Relaxed structures: monolayer ZrNCl on Cu(100)

The learned potential PET-MAD placed the sheet on the contact. DFT then relaxed the sheet and the contact's outer planes.

The sheet on a slab of the contact (Cl10Cu45N10Zr10), relaxed in r2SCAN+rVV10:
75
Lattice="3.6036 0 0 -1.8018 15.6043 0 0 0 30.1562" pbc="T T F"
Cu 0 0 7.013
Cu 1.802 1.734 7.013
Cu 0 3.468 7.013
Cu 1.802 5.201 7.013
Cu 0 6.935 7.013
Cu 1.802 8.669 7.013
Cu 0 10.403 7.013
Cu 1.802 12.137 7.013
Cu 0 13.87 7.013
Cu 1.802 0 8.764
Cu 0 1.734 8.764
Cu 1.802 3.468 8.764
Cu 0 5.201 8.764
Cu 1.802 6.935 8.764
Cu 0 8.669 8.764
Cu 1.802 10.403 8.764
Cu 0 12.137 8.764
Cu 1.802 13.87 8.764
Cu 0 0 10.573
Cu 1.802 1.734 10.573
Cu 0 3.468 10.573
Cu 1.802 5.201 10.573
Cu 0 6.935 10.573
Cu 1.802 8.669 10.573
Cu 0 10.403 10.573
Cu 1.802 12.137 10.573
Cu 0 13.87 10.573
Cu 1.802 0 12.385
Cu 0 1.734 12.385
Cu 1.802 3.468 12.385
Cu 0 5.201 12.385
Cu 1.802 6.935 12.385
Cu 0 8.669 12.385
Cu 1.802 10.403 12.385
Cu 0 12.137 12.385
Cu 1.802 13.87 12.385
Cu -0.001 3.47 14.124
Cu 1.802 5.202 14.123
Cu 0 6.933 14.117
Cu 1.801 12.138 14.117
Cu 0 13.871 14.12
Cu -1.802 15.601 14.134
Cu 1.802 1.735 14.184
Cu 1.802 8.664 14.172
Cu 0 10.408 14.156
Cl 1.786 1.884 16.875
Cl -0.017 5.007 16.897
Cl 1.786 8.144 16.881
Cl -0.016 11.236 16.887
Cl 1.785 14.383 16.895
Zr -0.017 0.848 18.751
Zr 1.786 3.973 18.75
Zr -0.017 7.092 18.753
Zr 1.786 10.211 18.751
Zr -0.016 13.336 18.752
N -0.016 2.927 19.166
N 1.785 6.054 19.169
N -0.017 9.169 19.172
N 1.785 12.292 19.166
N -0.017 15.415 19.172
N -0.017 0.85 20.903
N 1.785 3.971 20.899
N -0.017 7.091 20.903
N 1.785 10.213 20.902
N -0.016 13.333 20.9
Zr -0.017 2.929 21.348
Zr 1.785 12.292 21.349
Zr 1.785 6.051 21.35
Zr -0.017 9.171 21.351
Zr -0.017 15.414 21.352
Cl 1.785 1.892 23.155
Cl -0.017 5.01 23.155
Cl 1.785 8.131 23.156
Cl -0.016 11.254 23.155
Cl 1.785 14.372 23.156

The sheet on a slab of the contact (Cl10Cu54N10Zr10), relaxed in r2SCAN+rVV10:
84
Lattice="3.6036 0 0 -1.8018 15.6043 0 0 0 31.9712" pbc="T T F"
Cu 1.802 0 7.009
Cu 0 1.734 7.009
Cu 1.802 3.468 7.009
Cu 0 5.201 7.009
Cu 1.802 6.935 7.009
Cu 0 8.669 7.009
Cu 1.802 10.403 7.009
Cu 0 12.137 7.009
Cu 1.802 13.87 7.009
Cu 0 0 8.762
Cu 1.802 1.734 8.762
Cu 0 3.468 8.762
Cu 1.802 5.201 8.762
Cu 0 6.935 8.762
Cu 1.802 8.669 8.762
Cu 0 10.403 8.762
Cu 1.802 12.137 8.762
Cu 0 13.87 8.762
Cu 1.802 0 10.57
Cu 0 1.734 10.57
Cu 1.802 3.468 10.57
Cu 0 5.201 10.57
Cu 1.802 6.935 10.57
Cu 0 8.669 10.57
Cu 1.802 10.403 10.57
Cu 0 12.137 10.57
Cu 1.802 13.87 10.57
Cu 0 0 12.374
Cu 1.802 1.734 12.374
Cu 0 3.468 12.374
Cu 1.802 5.201 12.374
Cu 0 6.935 12.374
Cu 1.802 8.669 12.374
Cu 0 10.403 12.374
Cu 1.802 12.137 12.374
Cu 0 13.87 12.374
Cu 1.802 0 14.186
Cu 0 1.734 14.186
Cu 1.802 3.468 14.186
Cu 0 5.201 14.186
Cu 1.802 6.935 14.186
Cu 0 8.669 14.186
Cu 1.802 10.403 14.186
Cu 0 12.137 14.186
Cu 1.802 13.87 14.186
Cu 0 3.471 15.932
Cu 1.802 5.202 15.924
Cu 0 6.933 15.919
Cu 1.802 12.139 15.92
Cu 0 13.87 15.924
Cu 1.802 15.6 15.93
Cu 1.802 1.734 15.982
Cu 1.802 8.664 15.963
Cu 0 10.407 15.965
Cl 1.792 1.72 18.704
Cl -0.01 4.835 18.726
Cl 1.792 7.975 18.715
Cl -0.01 11.068 18.713
Cl 1.791 14.21 18.726
Zr -0.01 0.679 20.572
Zr 1.792 3.803 20.572
Zr -0.01 6.924 20.574
Zr 1.792 10.041 20.572
Zr -0.01 13.166 20.573
N -0.01 2.757 20.994
N 1.792 5.884 20.995
N -0.01 9 20.999
N 1.792 12.122 20.992
N -0.01 15.246 20.997
N -0.01 0.681 22.726
N 1.792 3.802 22.723
N -0.01 6.922 22.726
N 1.792 10.044 22.726
N -0.01 13.165 22.723
Zr -0.01 2.76 23.173
Zr 1.792 5.881 23.175
Zr -0.01 9.002 23.177
Zr 1.792 12.122 23.173
Zr -0.01 15.244 23.176
Cl 1.792 1.722 24.98
Cl -0.01 4.841 24.98
Cl 1.792 7.962 24.981
Cl -0.01 11.085 24.98
Cl 1.792 14.203 24.98
